Relaxed structures: Immm Na2PtO2(010) on Pnnm CaCl2(110)

4 cells of Na2PtO2(010) on 3 of CaCl2(110), with [001] along [1-10]; the film is strained by −0.9% and −4.1% in the plane and +1.7% along its normal. The learned potential PET-MAD placed the film on the substrate, for up to three pairs of terminations. DFT then relaxed up to 6 Å on each side of the interface, with the rest of the substrate held and the rest of the film rigid, and the same atoms of each slab alone.

The interface (30 Ca, 60 Cl, 64 Na, 64 O and 32 Pt atoms), relaxed in r2SCAN+rVV10:
250
Lattice="0 8.9644 0 -12.4273 0 0 0 0 53.76" pbc="T T F"
Cl -8.287 4.214 7.363
Cl -4.144 4.214 7.363
Cl -0.002 4.214 7.363
Cl -10.357 0.99 8.501
Cl -6.215 0.99 8.501
Cl -2.072 0.99 8.501
Ca -10.358 3.805 8.979
Ca -6.216 3.805 8.979
Ca -2.073 3.805 8.979
Ca -8.287 8.3 9.161
Ca -4.144 8.3 9.161
Ca -0.002 8.3 9.161
Cl -10.356 6.577 9.454
Cl -6.213 6.577 9.454
Cl -2.071 6.577 9.454
Cl -8.286 3.454 10.832
Cl -4.144 3.454 10.832
Cl -0.001 3.454 10.832
Cl -8.285 8.745 11.784
Cl -4.143 8.745 11.784
Cl 0 8.745 11.784
Cl -10.356 5.679 13.255
Cl -6.214 5.679 13.255
Cl -2.071 5.679 13.255
Ca -8.285 3.914 13.535
Ca -4.142 3.914 13.535
Ca 0 3.914 13.535
Ca -10.356 8.396 13.535
Ca -6.214 8.396 13.535
Ca -2.071 8.396 13.535
Cl -10.356 2.15 13.814
Cl -6.214 2.15 13.814
Cl -2.071 2.15 13.814
Cl -8.285 8.192 15.31
Cl -4.142 8.192 15.31
Cl 0 8.192 15.31
Cl -8.285 4.308 16.238
Cl -4.142 4.308 16.238
Cl 0 4.308 16.238
Cl -10.356 1.386 17.733
Cl -6.214 1.386 17.733
Cl -2.071 1.386 17.733
Ca -10.356 4.104 18.013
Ca -6.214 4.104 18.013
Ca -2.071 4.104 18.013
Ca -8.285 8.586 18.013
Ca -4.142 8.586 18.013
Ca 0 8.586 18.013
Cl -10.356 6.821 18.292
Cl -6.214 6.821 18.292
Cl -2.071 6.821 18.292
Cl -8.285 3.899 19.788
Cl -4.142 3.899 19.788
Cl 0 3.899 19.788
Cl -8.285 0.015 20.716
Cl -4.142 0.015 20.716
Cl 0 0.015 20.716
Cl -10.356 6.058 22.212
Cl -6.214 6.058 22.212
Cl -2.071 6.058 22.212
Ca -8.285 4.293 22.491
Ca -4.142 4.293 22.491
Ca 0 4.293 22.491
Ca -10.356 8.775 22.491
Ca -6.214 8.775 22.491
Ca -2.071 8.775 22.491
Cl -10.356 2.528 22.771
Cl -6.214 2.528 22.771
Cl -2.071 2.528 22.771
Cl -4.131 8.597 24.321
Cl -0.002 8.59 24.307
Cl -8.283 8.655 24.331
Cl -8.241 4.807 25.099
Cl -12.393 4.919 25.066
Cl -4.172 4.862 25.089
Cl -10.435 1.746 26.636
Cl -2.015 1.688 26.616
Cl -6.115 1.763 26.635
Ca -2.051 4.341 26.569
Ca -10.348 4.412 26.654
Ca -6.191 4.426 26.743
Cl -10.267 7.026 27.249
Cl -2.064 6.964 27.169
Cl -6.239 7.038 27.328
Ca -12.414 8.855 27.251
Ca -4.088 8.909 27.278
Ca -8.271 0.141 27.501
Cl -8.339 4.068 28.53
Cl -3.945 4.143 28.604
Cl -0.072 4.166 28.601
O -3.469 0.642 29.366
O -0.265 0.665 29.358
O -9.525 0.627 29.476
O -6.578 0.651 29.579
Na -1.868 2.284 29.923
Na -11.128 2.251 30.042
Pt -1.856 8.499 30.049
Pt -11.155 8.477 30.096
Pt -4.978 8.468 30.15
Na -4.989 2.23 30.165
Na -1.865 5.705 30.169
Na -8.059 2.214 30.332
Na -11.158 5.711 30.308
Pt -8.062 8.434 30.27
Na -4.968 5.728 30.404
Na -8.055 5.717 30.481
O -0.307 7.375 30.74
O -3.382 7.357 30.76
O -9.664 7.323 30.867
O -6.482 7.341 30.94
Na -3.376 0.51 32.42
Na -0.305 0.518 32.383
O -1.846 2.204 32.434
O -1.845 4.841 32.417
Na -9.644 0.495 32.498
Na -6.487 0.492 32.513
O -11.165 2.2 32.483
O -4.95 2.199 32.536
Pt -9.617 3.514 32.544
Pt -3.393 3.517 32.501
Pt -0.295 3.517 32.48
O -11.165 4.837 32.479
O -4.951 4.836 32.531
O -8.059 2.197 32.614
Pt -6.502 3.514 32.559
O -8.059 4.833 32.59
Na -0.301 6.453 32.74
Na -9.628 6.432 32.837
Na -3.379 6.453 32.764
Na -6.497 6.42 32.875
O -9.613 0.251 34.832
O -6.5 0.25 34.844
O -3.392 0.251 34.794
O -0.29 0.252 34.779
Na -11.173 1.892 34.835
Na -1.839 1.894 34.812
Na -8.058 1.883 34.889
Na -4.939 1.889 34.856
Na -11.176 4.926 34.89
Na -8.061 4.929 34.931
Na -4.934 4.928 34.909
Na -1.839 4.925 34.869
Pt -11.167 7.912 34.917
Pt -8.057 7.913 34.946
Pt -4.944 7.912 34.931
Pt -1.84 7.912 34.901
O -9.613 6.597 35.029
O -6.5 6.599 35.046
O -3.391 6.593 34.994
O -0.291 6.591 34.981
Na -9.609 0.421 37.203
Na -6.502 0.421 37.203
Na -3.395 0.421 37.203
Na -0.288 0.421 37.203
O -11.162 2.047 37.203
O -8.056 2.047 37.203
O -4.949 2.047 37.203
O -1.842 2.047 37.203
Pt -9.609 3.364 37.203
Pt -6.502 3.364 37.203
Pt -3.395 3.364 37.203
Pt -0.288 3.364 37.203
O -11.162 4.679 37.203
O -8.056 4.679 37.203
O -4.949 4.679 37.203
O -1.842 4.679 37.203
Na -9.608 6.306 37.203
Na -6.502 6.306 37.203
Na -3.395 6.306 37.203
Na -0.288 6.306 37.203
O -9.609 0.197 39.51
O -6.502 0.197 39.51
O -3.395 0.197 39.51
O -0.288 0.197 39.51
Na -11.162 1.824 39.51
Na -8.055 1.824 39.51
Na -4.948 1.824 39.51
Na -1.841 1.824 39.51
Na -11.162 4.903 39.51
Na -8.055 4.903 39.51
Na -4.949 4.903 39.51
Na -1.842 4.903 39.51
O -9.609 6.53 39.51
O -6.502 6.53 39.51
O -3.395 6.53 39.51
O -0.289 6.53 39.51
Pt -11.162 7.846 39.51
Pt -8.055 7.846 39.51
Pt -4.949 7.846 39.51
Pt -1.842 7.846 39.51
Na -9.609 0.421 41.817
Na -6.502 0.421 41.817
Na -3.395 0.421 41.817
Na -0.288 0.421 41.817
O -11.162 2.047 41.817
O -8.056 2.047 41.817
O -4.949 2.047 41.817
O -1.842 2.047 41.817
Pt -9.609 3.364 41.817
Pt -6.502 3.364 41.817
Pt -3.395 3.364 41.817
Pt -0.288 3.364 41.817
O -11.162 4.679 41.818
O -8.056 4.679 41.818
O -4.949 4.679 41.818
O -1.842 4.679 41.818
Na -9.608 6.306 41.817
Na -6.502 6.306 41.817
Na -3.395 6.306 41.817
Na -0.288 6.306 41.817
O -9.612 0.189 44.112
O -6.506 0.189 44.112
O -3.399 0.189 44.112
O -0.292 0.189 44.112
Na -11.165 1.853 44.103
Na -8.058 1.853 44.103
Na -4.951 1.853 44.103
Na -1.844 1.853 44.103
Na -11.163 4.873 44.103
Na -8.056 4.873 44.103
Na -4.949 4.873 44.103
Na -1.843 4.873 44.103
O -9.611 6.535 44.112
O -6.504 6.535 44.112
O -3.397 6.535 44.112
O -0.29 6.535 44.112
Pt -11.165 7.844 44.15
Pt -8.058 7.844 44.15
Pt -4.952 7.844 44.15
Pt -1.845 7.844 44.15
Na -9.609 0.538 46.361
Na -6.503 0.538 46.361
Na -3.396 0.538 46.361
Na -0.289 0.538 46.361
O -11.163 2.067 46.41
O -8.056 2.067 46.41
O -4.949 2.067 46.41
O -1.842 2.067 46.41
Pt -9.61 3.362 46.373
Pt -6.504 3.362 46.373
Pt -3.397 3.362 46.373
Pt -0.29 3.362 46.373
O -11.164 4.661 46.417
O -8.057 4.661 46.417
O -4.95 4.661 46.417
O -1.843 4.661 46.417
Na -9.607 6.188 46.357
Na -6.5 6.188 46.357
Na -3.394 6.188 46.357
Na -0.287 6.188 46.357

The strained slab of Immm Na2PtO2(010) alone (64 Na, 64 O and 32 Pt atoms), relaxed in r2SCAN+rVV10:
160
Lattice="0 8.9644 0 -12.4273 0 0 0 0 30.24" pbc="T T F"
O -9.607 0.191 7.073
O -6.5 0.191 7.073
O -3.393 0.191 7.073
O -0.286 0.191 7.073
Na -11.16 1.692 7.11
Na -8.053 1.692 7.109
Na -4.947 1.692 7.109
Na -1.84 1.692 7.109
Na -11.16 5.027 7.11
Na -8.053 5.027 7.11
Na -4.947 5.027 7.11
Na -1.84 5.027 7.11
O -9.607 6.527 7.074
O -6.5 6.527 7.074
O -3.393 6.527 7.074
O -0.286 6.527 7.074
Pt -11.16 7.841 7.097
Pt -8.053 7.841 7.097
Pt -4.947 7.841 7.097
Pt -1.84 7.841 7.097
Pt -9.606 3.359 9.309
Pt -6.499 3.359 9.309
Pt -3.393 3.359 9.309
Pt -0.286 3.359 9.309
Na -9.606 0.359 9.358
Na -6.5 0.359 9.358
Na -3.393 0.359 9.358
Na -0.286 0.359 9.358
O -11.16 2.051 9.352
O -8.053 2.051 9.352
O -4.946 2.051 9.352
O -1.839 2.051 9.352
O -11.16 4.666 9.353
O -8.053 4.666 9.353
O -4.946 4.666 9.353
O -1.839 4.666 9.352
Na -9.606 6.359 9.359
Na -6.499 6.359 9.359
Na -3.393 6.359 9.359
Na -0.286 6.359 9.359
O -9.604 0.189 11.669
O -6.498 0.189 11.669
O -3.391 0.189 11.669
O -0.284 0.189 11.669
Na -11.158 1.822 11.657
Na -8.051 1.822 11.656
Na -4.944 1.822 11.656
Na -1.837 1.822 11.656
Na -11.158 4.897 11.657
Na -8.051 4.897 11.657
Na -4.944 4.897 11.657
Na -1.837 4.897 11.657
O -9.604 6.529 11.669
O -6.498 6.529 11.669
O -3.391 6.529 11.669
O -0.284 6.529 11.669
Pt -11.158 7.841 11.682
Pt -8.051 7.841 11.682
Pt -4.944 7.841 11.682
Pt -1.837 7.841 11.682
Na -9.602 0.417 13.958
Na -6.495 0.417 13.958
Na -3.389 0.417 13.958
Na -0.282 0.417 13.958
O -11.156 2.044 13.958
O -8.049 2.044 13.958
O -4.942 2.044 13.958
O -1.836 2.044 13.958
Pt -9.602 3.36 13.957
Pt -6.496 3.36 13.957
Pt -3.389 3.36 13.957
Pt -0.282 3.36 13.957
O -11.156 4.676 13.958
O -8.049 4.676 13.958
O -4.942 4.676 13.958
O -1.835 4.676 13.958
Na -9.602 6.303 13.958
Na -6.495 6.303 13.958
Na -3.389 6.303 13.958
Na -0.282 6.303 13.958
O -9.603 0.194 16.265
O -6.496 0.194 16.265
O -3.389 0.194 16.265
O -0.282 0.194 16.265
Na -11.155 1.821 16.265
Na -8.049 1.821 16.265
Na -4.942 1.821 16.265
Na -1.835 1.821 16.265
Na -11.156 4.9 16.265
Na -8.049 4.9 16.265
Na -4.942 4.9 16.265
Na -1.835 4.9 16.265
O -9.603 6.526 16.265
O -6.496 6.526 16.265
O -3.389 6.526 16.265
O -0.282 6.526 16.265
Pt -11.156 7.843 16.265
Pt -8.049 7.843 16.265
Pt -4.942 7.843 16.265
Pt -1.835 7.843 16.265
Na -9.602 0.417 18.572
Na -6.495 0.417 18.572
Na -3.389 0.417 18.572
Na -0.282 0.417 18.572
O -11.156 2.044 18.572
O -8.049 2.044 18.572
O -4.942 2.044 18.572
O -1.836 2.044 18.572
Pt -9.602 3.36 18.572
Pt -6.496 3.36 18.572
Pt -3.389 3.36 18.572
Pt -0.282 3.36 18.572
O -11.156 4.676 18.572
O -8.049 4.676 18.572
O -4.942 4.676 18.572
O -1.835 4.676 18.572
Na -9.602 6.303 18.572
Na -6.495 6.303 18.572
Na -3.389 6.303 18.572
Na -0.282 6.303 18.572
O -9.606 0.185 20.867
O -6.499 0.185 20.867
O -3.392 0.185 20.867
O -0.285 0.185 20.867
Na -11.158 1.85 20.858
Na -8.052 1.85 20.858
Na -4.945 1.85 20.858
Na -1.838 1.85 20.858
Na -11.157 4.869 20.858
Na -8.05 4.869 20.858
Na -4.943 4.869 20.858
Na -1.836 4.869 20.858
O -9.604 6.531 20.867
O -6.497 6.531 20.867
O -3.391 6.531 20.867
O -0.284 6.531 20.867
Pt -11.159 7.84 20.905
Pt -8.052 7.84 20.905
Pt -4.945 7.84 20.905
Pt -1.838 7.84 20.905
Na -9.603 0.535 23.116
Na -6.496 0.535 23.116
Na -3.389 0.535 23.116
Na -0.282 0.535 23.116
Pt -9.604 3.358 23.128
Pt -6.497 3.358 23.128
Pt -3.39 3.358 23.128
Pt -0.283 3.358 23.128
Na -9.601 6.185 23.112
Na -6.494 6.185 23.112
Na -3.387 6.185 23.112
Na -0.28 6.185 23.112
O -11.156 2.063 23.165
O -8.049 2.063 23.165
O -4.942 2.063 23.165
O -1.836 2.063 23.165
O -11.157 4.657 23.172
O -8.05 4.657 23.172
O -4.944 4.657 23.172
O -1.837 4.657 23.172
